Relaxed point defects in Zr5Al3C (P63/mcm)

Each is one defect in a periodic cell, named by the atoms that it adds and removes. Nearby atoms may have rearranged, and its site needn't be the most stable one. Unless it was free, the lattice is the bulk crystal's, which may come from another functional.

One interstitial C atom (Al24C9Zr40), relaxed in r2SCAN with the lattice free:
73
Lattice="-8.2674 0 -5.6222 16.5847 0 -0.0691 0 -14.4047 0" pbc="T T T"
Zr 0.018 -9.727 -5.589
Zr 0.018 -4.686 -5.589
Al 9.13 -7.207 -4.645
Al 0.836 -7.207 -4.35
Al 4.979 -0.004 -4.382
Zr -0.912 -12.806 -4.26
Zr 7.38 -12.806 -4.301
Zr -5.049 -8.834 -4.252
Zr 3.254 -8.803 -4.293
Zr -5.049 -5.579 -4.252
Zr 3.254 -5.61 -4.293
Zr -0.912 -1.607 -4.26
Zr 7.38 -1.607 -4.301
Al -3.324 -0.004 -4.347
Zr 10.15 -0.004 -4.266
Al 1.702 -11.542 -4.19
Al 9.951 -11.501 -4.235
Al -2.49 -10.101 -4.161
Al 5.843 -10.1 -4.23
Zr -2.313 -7.207 -4.181
Zr 6.103 -7.207 -4.216
Al -2.49 -4.312 -4.161
Al 5.843 -4.313 -4.23
Al 1.702 -2.871 -4.19
Al 9.951 -2.912 -4.235
Zr 1.869 -0.004 -4.232
Zr 4.183 -12.072 -2.855
Zr 12.419 -12.072 -2.887
Zr 8.301 -9.445 -2.871
C 4.231 -7.207 -2.854
C 8.301 -7.207 -2.871
C 12.371 -7.207 -2.888
Zr 8.301 -4.968 -2.871
Zr 4.183 -2.341 -2.855
Zr 12.419 -2.341 -2.887
C 8.301 -0.004 -2.871
Zr 0.008 -9.563 -2.837
Zr 0.008 -4.85 -2.837
C 0.008 -0.004 -2.837
Al -1.685 -11.542 -1.483
Al 6.65 -11.501 -1.507
Al 2.506 -10.101 -1.512
Al 10.759 -10.1 -1.512
Zr 2.33 -7.207 -1.493
Zr 10.499 -7.207 -1.526
Al 2.506 -4.312 -1.512
Al 10.759 -4.313 -1.512
Al -1.685 -2.871 -1.483
Al 6.65 -2.912 -1.507
Zr 6.452 -0.004 -1.476
Zr 0.929 -12.806 -1.414
Zr 9.222 -12.806 -1.441
Zr 5.066 -8.834 -1.421
Zr 13.347 -8.803 -1.449
Zr 5.066 -5.579 -1.421
Zr 13.347 -5.61 -1.449
Zr 0.928 -1.607 -1.414
Zr 9.222 -1.607 -1.441
Zr -1.852 -0.004 -1.441
Al 11.622 -0.004 -1.36
Al -0.819 -7.207 -1.323
Al 3.341 -0.004 -1.326
Al 7.472 -7.207 -1.098
Zr 12.434 -11.941 -0.06
Zr -0.001 -9.727 -0.085
C 12.434 -7.207 -0.06
Zr -0.001 -4.686 -0.085
Zr 12.434 -2.472 -0.06
Zr 4.142 -11.933 -0.026
C 4.142 -7.207 -0.026
Zr 4.142 -2.48 -0.026
C -0.008 -0.004 -0.012
C 8.292 -0.004 -0.039
